Relaxed point defects in NiPdO2 (R-3m)

Each is one defect in a periodic cell, named by the atoms that it adds and removes. Nearby atoms may have rearranged, and its site needn't be the most stable one. Unless it was free, the lattice is the bulk crystal's, which may come from another functional.

One O vacancy (Ni18O35Pd18, net moment 19 μB), relaxed in r2SCAN:
71
Lattice="2.8804 -6.652 5.936 -7.2011 0.8315 5.936 0 -8.3151 -5.936" pbc="T T T"
Ni 0 -8.314 -5.927
Pd -1.415 -9.134 -2.951
Pd -0.007 -6.68 -2.949
O 0.005 -11.679 -1.012
O -2.914 -6.649 -1.014
O -1.443 -4.155 -0.997
O -0.003 -1.667 -0.994
O -1.379 -9.115 -0.942
O 1.383 -9.11 -0.94
O -0.003 -6.721 -0.941
Ni 1.431 -12.47 -0.004
Ni -2.877 -9.978 0.003
Ni 0.002 -9.937 0.036
Ni -4.312 -7.48 -0.005
Ni -1.406 -7.508 0.037
Ni 1.404 -7.502 0.037
Ni -2.881 -5 -0.011
Ni -0.002 -4.995 0.002
Ni -1.448 -2.492 -0.011
O -0.001 -13.319 0.984
O -1.403 -10.79 0.989
O 1.41 -10.792 0.99
O -5.747 -8.306 1.005
O -2.85 -8.303 0.991
O -1.436 -5.864 0.99
O -4.324 -5.82 0.985
O -2.88 -3.321 0.983
O -0.01 -3.308 0.987
O -1.453 -0.842 1.001
Pd 0.008 -8.319 2.823
Pd -0.02 -13.312 2.957
Pd -4.339 -10.825 2.967
Pd -1.427 -10.789 2.962
Pd 1.423 -10.802 2.965
Pd -5.784 -8.29 2.986
Pd -2.864 -8.308 2.966
Pd -1.433 -5.854 2.964
Pd -4.309 -5.803 2.958
Pd 1.441 -5.846 2.967
Pd -5.747 -3.335 2.966
Pd -2.873 -3.317 2.961
Pd -0.003 -3.336 2.958
Pd -4.323 -0.837 2.966
O -2.884 -13.293 4.942
O -4.332 -10.815 4.942
O -1.449 -10.79 4.934
O -2.876 -8.315 4.941
O 0.005 -8.322 4.897
O -4.298 -5.792 4.923
O -1.432 -5.839 4.937
O 1.441 -5.831 4.942
O -5.757 -3.333 4.939
O -2.872 -3.321 4.935
O -4.33 -0.824 4.943
Ni -2.885 -11.637 5.934
Ni -4.324 -9.143 5.939
Ni -1.433 -9.142 5.924
Ni 0 -6.668 5.926
Ni -2.89 -6.648 5.93
Ni -4.32 -4.166 5.928
Ni -1.43 -4.155 5.924
Ni -5.762 -1.663 5.936
O -4.333 -12.458 6.944
O -2.86 -9.984 6.928
O -4.353 -7.462 6.927
O -1.438 -7.497 6.923
O -5.763 -5.025 6.927
O -2.87 -4.978 6.925
O -4.34 -2.517 6.929
Pd -4.335 -7.475 8.902
Pd -2.879 -4.974 8.901
